Relaxed structures: In0.75Ga0.25As/In0.0625Al0.9375As on InP(001)

Each layer is strained to the substrate's lattice, and an alloy is one quasirandom cell.

A superlattice of the two layers (Al22As48Ga5In21), relaxed in r2SCAN:
96
Lattice="8.3226 0 0 0 8.3226 0 0 0 34.7007" pbc="T T T"
In 4.157 8.318 0.738
In 0.007 4.167 0.794
Ga 4.158 4.166 0.788
In 0.007 8.319 0.781
As 6.132 4.166 2.238
As 2.195 4.177 2.258
As 2.105 8.307 2.33
As 6.221 8.318 2.309
In 2.149 2.098 3.843
In 6.177 2.098 3.835
In 2.152 6.224 3.9
In 6.182 6.225 3.85
As 8.32 2.091 5.3
As 8.305 6.234 5.348
As 4.167 2.082 5.513
As 4.195 6.242 5.561
Ga 4.18 0.023 6.902
In 8.295 0.024 6.882
Ga 4.181 4.14 6.897
In 8.296 4.141 6.882
As 2.18 0.002 8.307
As 2.174 4.16 8.287
As 6.133 0.098 8.4
As 6.142 4.068 8.381
In 2.128 2.093 9.863
Ga 6.176 2.096 9.856
In 2.143 6.23 9.861
In 6.186 6.233 9.861
As 8.215 2.078 11.242
As 0.003 6.25 11.341
As 4.254 2.161 11.403
As 4.166 6.159 11.502
In 4.181 0.024 12.932
In 8.297 0.029 12.878
Ga 4.185 4.136 12.876
In 8.302 4.136 12.861
As 2.187 4.13 14.301
As 6.137 4.154 14.349
As 2.064 0.021 14.447
As 6.255 0.003 14.497
In 2.121 6.192 15.926
In 2.123 2.124 15.977
In 6.202 2.126 15.993
In 6.202 6.193 15.982
As 0.006 2.209 17.497
As 0.015 6.11 17.475
As 4.157 2.084 17.627
As 4.146 6.236 17.603
Al 0.006 4.165 18.95
In 0.006 8.316 18.893
Al 4.157 8.317 18.949
Al 4.157 4.165 18.959
As 2.08 4.163 20.324
As 6.244 4.165 20.314
As 2.166 8.32 20.385
As 6.159 8.318 20.375
Al 2.092 2.091 21.697
Al 6.232 2.091 21.689
Al 2.092 6.23 21.702
Al 6.232 6.23 21.697
As 8.322 2.079 23.038
As 0 6.243 23.042
As 4.164 2.088 23.057
As 4.164 6.234 23.061
Al 0 0.001 24.403
Al 4.163 0.001 24.406
Al 0 4.16 24.399
Al 4.163 4.16 24.402
As 2.091 4.161 25.746
As 6.234 4.161 25.747
As 2.081 0 25.763
As 6.244 0 25.764
Al 2.095 2.09 27.108
Al 6.23 2.09 27.108
Al 2.095 6.233 27.108
Al 6.231 6.233 27.108
As 0.001 2.163 28.418
As 0.001 6.16 28.419
As 4.163 2.076 28.487
As 4.163 6.246 28.488
Al 0.001 4.161 29.844
Al 4.163 4.161 29.843
In 0 0.001 29.907
Al 4.163 0.001 29.863
As 2.082 4.16 31.2
As 6.243 4.16 31.204
As 2.204 0.001 31.342
As 6.12 0.002 31.345
Al 2.112 2.122 32.618
Al 6.213 2.122 32.625
Al 2.112 6.201 32.613
Al 6.213 6.201 32.617
As 0.005 2.087 33.904
As 0.003 6.237 33.893
As 4.159 2.201 34.005
As 4.16 6.121 33.995
